Relaxed structures: Fm-3m Au(100) on I4/mmm Ba2SnO4(001)

2 cells of Au(100) on 1 of Ba2SnO4(001), with [010] along [010]; the film is strained by +0.8% and +0.8% in the plane and −1.4% along its normal. The learned potential PET-MAD placed the film on the substrate, for up to three pairs of terminations. DFT then relaxed up to 6 Å on each side of the interface, with the rest of the substrate held and the rest of the film rigid, and the same atoms of each slab alone.

The interface (Au12Ba6O12Sn3), relaxed in r2SCAN+rVV10:
33
Lattice="4.1438 0 0 0 4.1438 0 0 0 44.8" pbc="T T F"
O 4.139 0.004 7.264
Ba 2.072 2.072 7.362
O 2.069 0.001 9.306
Sn 4.14 0.001 9.303
O 4.142 2.074 9.306
Ba 2.067 2.071 11.248
O 4.143 0.005 11.372
O 2.072 2.072 13.869
Ba 0 0 13.993
O 2.072 0 15.94
O 0 2.072 15.94
Sn 2.072 2.072 15.94
Ba 0 0 17.886
O 2.072 2.072 18.01
O 0.002 4.142 20.509
Ba 2.073 2.07 20.629
O 0.002 2.07 22.569
Sn 0.002 4.142 22.577
O 2.074 4.142 22.569
Ba 2.073 2.071 24.502
O 0.003 4.142 24.638
Au 0.003 4.139 27.292
Au 2.075 2.067 27.61
Au 0.003 2.067 29.487
Au 2.075 4.139 29.487
Au 2.075 2.067 31.497
Au 0.003 4.139 31.485
Au 0.003 2.067 33.5
Au 2.075 4.139 33.5
Au 2.07 2.061 35.538
Au 4.142 4.133 35.538
Au 4.143 2.061 37.542
Au 2.071 4.133 37.542

The strained slab of Fm-3m Au(100) alone (Au12), relaxed in r2SCAN+rVV10:
12
Lattice="4.1438 0 0 0 4.1438 0 0 0 24" pbc="T T F"
Au 2.076 2.063 6.987
Au 0.003 4.136 6.987
Au 0.002 2.063 8.99
Au 2.074 4.135 8.99
Au 2.073 2.063 10.997
Au 0.001 4.135 10.998
Au 0.001 2.062 13.01
Au 2.073 4.134 13.01
Au 2.068 2.055 15.048
Au 4.14 4.127 15.048
Au 4.141 2.055 17.052
Au 2.069 4.127 17.052
